Relaxed structures from a DFT study of these cases:
- Mo(CO)6 adsorbed on a full inhibitor layer of hexanethiol (bound by HexSH + OH* → C6H13S* + H2O; 4.5 per nm²) on amorphous Al2O3 with 7.2 OH per nm²
- the reaction [C6H13S]* + Mo(CO)6 → [C6H13S]Mo(CO)5* + CO at a full inhibitor layer of hexanethiol (bound by HexSH + OH* → C6H13S* + H2O; 4.5 per nm²) on amorphous Al2O3 with 7.2 OH per nm²
- the reaction Mo(CO)6 → Mo(CO)5* + CO at a full inhibitor layer of hexanethiol (bound by HexSH + OH* → C6H13S* + H2O; 4.5 per nm²) on amorphous Al2O3 with 7.2 OH per nm²
- Mo(CO)6 adsorbed on a full inhibitor layer of hexanethiol (bound by HexSH + OH* → C6H13S* + H2O; 4.5 per nm²), less one molecule per cell, on amorphous Al2O3 with 7.2 OH per nm²
- the reaction [C6H13S]* + Mo(CO)6 → [C6H13S]Mo(CO)5* + CO at a full inhibitor layer of hexanethiol (bound by HexSH + OH* → C6H13S* + H2O; 4.5 per nm²), less one molecule per cell, on amorphous Al2O3 with 7.2 OH per nm²
- the reaction Mo(CO)6 → Mo(CO)5* + CO at a full inhibitor layer of hexanethiol (bound by HexSH + OH* → C6H13S* + H2O; 4.5 per nm²), less one molecule per cell, on amorphous Al2O3 with 7.2 OH per nm²

They can include metastable forms and reference structures, such as a clean host or a free molecule. Learned potentials proposed many of the starting structures, and made any amorphous part.

A slab (Al36C30H62MoO63S4), relaxed in r2SCAN+rVV10 with the first 52 atoms held:
196
Lattice="10.3634 0 0 -0.0736 10.699 0 0 0 37.5" pbc="T T F"
H 0.559 4.656 6
H 9.607 0.713 6.199
H 5.632 10.403 6.731
O 0.467 5.129 6.829
O 9.748 10.666 6.761
H 9.216 6.821 7.071
O 5.081 10.394 7.52
H 5.85 3.325 7.611
H 1.074 0.032 7.696
O 8.667 6.339 7.703
O 9.895 2.857 7.856
O 7.309 9.059 7.923
O 7.394 1.112 8.008
O 5.21 2.731 8.013
O 2.407 3.369 8.13
Al 9.449 4.684 8.081
Al 1.776 5.05 8.104
O 2.843 6.349 8.106
Al 8.641 10.293 8.097
O 1.708 0.529 8.281
Al 1.059 2.227 8.485
Al 5.694 1.061 8.626
O 7.882 4.029 8.639
O 9.609 8.793 8.656
Al 5.698 9.097 8.78
Al 8.473 2.212 8.85
Al 8.071 7.672 8.858
O 3.776 9.044 9.201
Al 3.864 3.176 9.336
O 0.419 4.942 9.326
O 9.387 0.712 9.424
Al 3.141 7.388 9.432
O 4.031 1.361 9.509
O 6.329 7.542 9.528
Al 2.936 10.63 9.5
O 5.972 10.427 9.972
Al 6.879 4.149 10.114
O 0.801 2.328 10.245
O 5.134 4.168 10.174
Al 10.305 8.272 10.16
O 1.593 7.613 10.329
O 9.011 7.104 10.36
O 7.605 2.534 10.503
O 2.728 4.054 10.619
Al 0.226 0.58 10.739
O 4.096 6.629 10.674
Al 0.954 4.024 10.782
O 1.936 10.629 10.955
O 7.274 5.504 11.122
Al 5.875 6.843 11.183
O 9.971 9.604 11.252
Al 4.009 4.947 11.604
Al 5.916 10.101 11.65
Al 8.889 5.92 11.687
O 10.032 4.52 11.916
Al 1.995 7.236 12.046
Al 8.065 1.851 12.08
O 9.76 1.286 12.243
O 6.437 8.459 12.21
O 6.882 0.62 12.559
O 2.474 5.636 12.567
O 5.214 6.011 12.638
O 4.444 10.506 12.603
O 4.547 3.567 12.71
O 0.333 7.455 12.693
Al 2.584 10.417 12.684
Al 10.107 9.12 12.904
O 2.776 8.533 12.977
O 7.741 3.175 13.18
O 2.335 1.421 13.337
O 8.626 5.987 13.44
O 0.922 10.19 13.564
Al 6.069 3.423 13.722
Al 0.424 1.181 13.751
Al 3.536 2.607 13.807
Al 9.487 4.371 13.795
Al 7.118 8.448 13.927
Al 5.583 0.372 13.981
O 8.877 8.606 14.025
O 0.221 2.907 14.321
Al 2.22 5.314 14.306
O 5.154 1.987 14.434
Al 5.159 6.173 14.364
Al 9.87 6.962 14.424
O 0.5 5.461 14.513
H 1.133 3.258 14.64
Al 2.727 8.217 14.731
O 2.628 3.717 14.767
O 6.748 10.028 14.763
O 6.018 4.716 14.878
O 3.448 6.572 14.882
O 6.433 7.215 14.917
O 9.492 0.863 15.042
O 1.04 7.913 15.291
O 8.635 4.147 15.41
S 3.878 9.948 15.614
Al 8.111 0.041 15.76
Al 7.467 5.505 15.774
Al 9.204 2.539 15.869
O 8.888 6.702 15.986
H 2.361 1 16.243
O 7.551 1.687 16.223
H 0.973 7.686 16.229
H 8.626 7.5 16.488
H 4.548 2.041 16.653
H 0.383 9.645 16.719
C 3.125 0.43 16.777
H 6.935 2.04 16.876
C 4.18 1.339 17.402
H 2.566 10.518 17.533
H 2.481 8.346 17.632
S 8.504 9.433 17.562
H 5.026 0.714 17.714
S 0.093 2.434 17.679
S 6.302 5.157 17.656
C -0.03 9.537 17.723
H 0.49 4.808 17.763
H 0.138 7.387 17.907
H 9.192 4.422 18.221
H 2.809 2.722 18.322
H 0.201 10.447 18.276
C 10.236 4.132 18.359
C 0.474 8.291 18.437
C 3.67 2.115 18.616
C 1.989 8.264 18.611
O 4.925 8.727 18.702
H 3.421 6.671 18.846
H 4.461 2.817 18.895
H 7.204 6.999 18.892
O 6.894 2.298 19.14
C 6.972 5.966 19.15
H 1.77 6.193 19.15
H 2.309 9.151 19.168
C 5.829 9.215 19.208
C 2.491 6.998 19.316
C 7.159 1.207 19.38
H 7.91 5.49 19.444
H -0.005 8.223 19.417
H 2.285 0.881 19.742
H 3.951 0.326 19.791
C 3.322 1.227 19.81
C 0.258 4.183 19.83
H 1.295 3.843 19.944
H 4.976 5.645 19.905
Mo 7.55 10.026 19.962
H 0.24 5.233 20.144
H 9.514 2.41 20.255
C 5.961 5.895 20.307
C 9.384 10.628 20.587
C 9.699 3.375 20.73
H 8.729 3.876 20.78
H 5.854 6.887 20.761
C 2.732 7.17 20.815
C 8.102 8.294 20.899
O 0.149 0.161 20.97
H 6.42 3.898 20.966
H 3.593 7.832 20.959
C 3.54 1.913 21.154
H 4.583 2.245 21.207
H 2.932 2.825 21.204
H 3.028 6.201 21.229
H 1.303 8.737 21.303
C 6.326 4.9 21.401
H 0.659 7.1 21.479
O 8.447 7.432 21.573
C 1.551 7.717 21.604
C 6.788 10.52 21.71
H 7.311 5.16 21.798
H 0.751 2.5 22.093
C 10.239 3.157 22.138
H 4.326 4.617 22.128
H 3.809 0.087 22.284
C 3.227 1.01 22.339
H 2.173 0.735 22.361
H 1.1 4.914 22.352
C 5.312 4.863 22.538
O 6.441 0.134 22.736
H 9.488 2.615 22.728
H 1.779 7.747 22.671
H 9.795 5.153 22.826
C 0.261 4.437 22.87
H 5.222 5.867 22.974
H 5.73 2.858 23.201
H 3.472 1.494 23.286
C 5.655 3.86 23.637
H 7.812 4.145 23.726
H 4.825 3.82 24.35
C 0.65 4.178 24.319
H 1.485 3.475 24.377
C 6.943 4.182 24.386
H 0.95 5.096 24.828
H 6.904 5.183 24.824
H 10.179 3.744 24.875
H 7.118 3.469 25.194
O 5.752 2.285 30
C 5.971 1.301 30.501

A slab (Al36C29H62MoO62S4), relaxed in r2SCAN+rVV10 with the first 52 atoms held:
194
Lattice="10.3634 0 0 -0.0736 10.699 0 0 0 37.5" pbc="T T F"
H 0.559 4.656 6
H 9.607 0.713 6.199
H 5.632 10.403 6.731
O 0.467 5.129 6.829
O 9.748 10.666 6.761
H 9.216 6.821 7.071
O 5.081 10.394 7.52
H 5.85 3.325 7.611
H 1.074 0.032 7.696
O 8.667 6.339 7.703
O 9.895 2.857 7.856
O 7.309 9.059 7.923
O 7.394 1.112 8.008
O 5.21 2.731 8.013
O 2.407 3.369 8.13
Al 9.449 4.684 8.081
Al 1.776 5.05 8.104
O 2.843 6.349 8.106
Al 8.641 10.293 8.097
O 1.708 0.529 8.281
Al 1.059 2.227 8.485
Al 5.694 1.061 8.626
O 7.882 4.029 8.639
O 9.609 8.793 8.656
Al 8.473 2.212 8.85
Al 5.698 9.097 8.78
Al 8.071 7.672 8.858
O 3.776 9.044 9.201
Al 3.864 3.176 9.336
O 0.419 4.942 9.326
O 9.387 0.712 9.424
Al 3.141 7.388 9.432
O 4.031 1.361 9.509
O 6.329 7.542 9.528
Al 2.936 10.63 9.5
O 5.972 10.427 9.972
Al 6.879 4.149 10.114
O 0.801 2.328 10.245
O 5.134 4.168 10.174
Al 10.305 8.272 10.16
O 1.593 7.613 10.329
O 9.011 7.104 10.36
O 7.605 2.534 10.503
O 2.728 4.054 10.619
Al 0.226 0.58 10.739
O 4.096 6.629 10.674
Al 0.954 4.024 10.782
O 1.936 10.629 10.955
O 7.274 5.504 11.122
Al 5.875 6.843 11.183
O 9.971 9.604 11.252
Al 4.009 4.947 11.604
Al 5.917 10.102 11.65
Al 8.889 5.92 11.687
O 10.032 4.521 11.916
Al 1.995 7.236 12.046
Al 8.065 1.851 12.08
O 9.76 1.286 12.242
O 6.437 8.459 12.21
O 6.883 0.62 12.559
O 2.475 5.637 12.567
O 5.214 6.011 12.638
O 4.445 10.506 12.603
O 4.548 3.567 12.709
O 0.334 7.456 12.694
Al 2.584 10.418 12.684
Al 10.108 9.121 12.904
O 2.776 8.533 12.977
O 7.741 3.175 13.18
O 2.336 1.421 13.336
O 8.627 5.987 13.44
O 0.922 10.191 13.563
Al 6.07 3.423 13.721
Al 0.424 1.182 13.75
Al 3.536 2.607 13.806
Al 9.489 4.371 13.796
Al 7.119 8.448 13.927
Al 5.582 0.371 13.982
O 8.877 8.607 14.025
O 0.222 2.908 14.32
Al 2.221 5.315 14.307
O 5.154 1.987 14.434
Al 5.16 6.173 14.364
Al 9.871 6.962 14.425
O 0.501 5.462 14.514
H 1.135 3.258 14.639
Al 2.728 8.217 14.731
O 2.629 3.717 14.767
O 6.749 10.028 14.763
O 6.019 4.716 14.877
O 3.448 6.573 14.883
O 6.433 7.215 14.917
O 9.492 0.864 15.042
O 1.04 7.914 15.291
O 8.636 4.147 15.41
S 3.88 9.949 15.614
Al 8.112 0.041 15.759
Al 7.468 5.505 15.773
Al 9.203 2.539 15.871
O 8.888 6.702 15.986
H 2.365 1.004 16.241
O 7.551 1.687 16.223
H 0.972 7.694 16.231
H 8.626 7.5 16.489
H 4.553 2.042 16.653
H 0.385 9.65 16.72
C 3.127 0.433 16.776
H 6.934 2.039 16.875
C 4.183 1.34 17.401
H 2.566 10.522 17.532
H 2.483 8.348 17.63
S 8.506 9.434 17.562
H 5.029 0.714 17.713
S 0.094 2.437 17.679
S 6.3 5.157 17.653
C -0.028 9.54 17.724
H 0.468 4.815 17.756
H 0.141 7.39 17.904
H 9.178 4.413 18.225
H 2.817 2.727 18.323
H 0.202 10.449 18.278
C 10.225 4.134 18.358
C 0.477 8.293 18.435
C 3.675 2.116 18.616
C 1.992 8.266 18.61
O 4.926 8.726 18.703
H 3.425 6.674 18.845
H 4.469 2.814 18.898
H 7.202 6.994 18.895
O 6.905 2.298 19.137
C 6.969 5.96 19.15
H 1.774 6.196 19.148
H 2.311 9.154 19.166
C 5.831 9.217 19.207
C 2.494 7.001 19.314
C 7.165 1.206 19.379
H 7.907 5.483 19.442
H -0.002 8.223 19.416
H 2.284 0.885 19.738
H 3.948 0.323 19.786
C 3.323 1.226 19.808
C 0.256 4.193 19.825
H 1.297 3.862 19.935
H 4.974 5.632 19.903
Mo 7.551 10.025 19.963
H 0.232 5.244 20.136
H 9.527 2.414 20.262
C 5.957 5.887 20.306
C 9.384 10.628 20.59
C 9.709 3.38 20.734
H 8.737 3.876 20.793
H 5.847 6.878 20.76
C 2.733 7.173 20.814
C 8.102 8.29 20.898
O 0.148 0.164 20.976
H 6.421 3.891 20.968
H 3.595 7.835 20.958
C 3.544 1.907 21.153
H 4.588 2.237 21.206
H 2.938 2.82 21.208
H 3.029 6.205 21.228
H 1.307 8.742 21.3
C 6.325 4.893 21.401
H 0.66 7.106 21.475
O 8.446 7.427 21.57
C 1.552 7.722 21.601
C 6.791 10.525 21.71
H 7.31 5.157 21.798
H 0.782 2.518 22.083
C 10.264 3.166 22.137
H 4.326 4.614 22.13
H 3.812 0.077 22.277
C 3.231 1 22.335
H 1.108 4.936 22.338
H 2.176 0.726 22.357
C 5.313 4.857 22.539
O 6.445 0.14 22.736
H 9.524 2.617 22.734
H 1.779 7.75 22.669
H 9.807 5.157 22.832
C 0.281 4.449 22.866
H 5.225 5.86 22.977
H 5.712 2.847 23.202
H 3.477 1.481 23.284
C 5.654 3.852 23.637
H 7.817 4.094 23.706
C 0.69 4.194 24.31
H 1.532 3.499 24.357
H 4.831 3.824 24.358
C 6.955 4.158 24.371
H 0.987 5.115 24.814
H 6.939 5.166 24.795
H 10.23 3.752 24.876
H 7.12 3.454 25.188
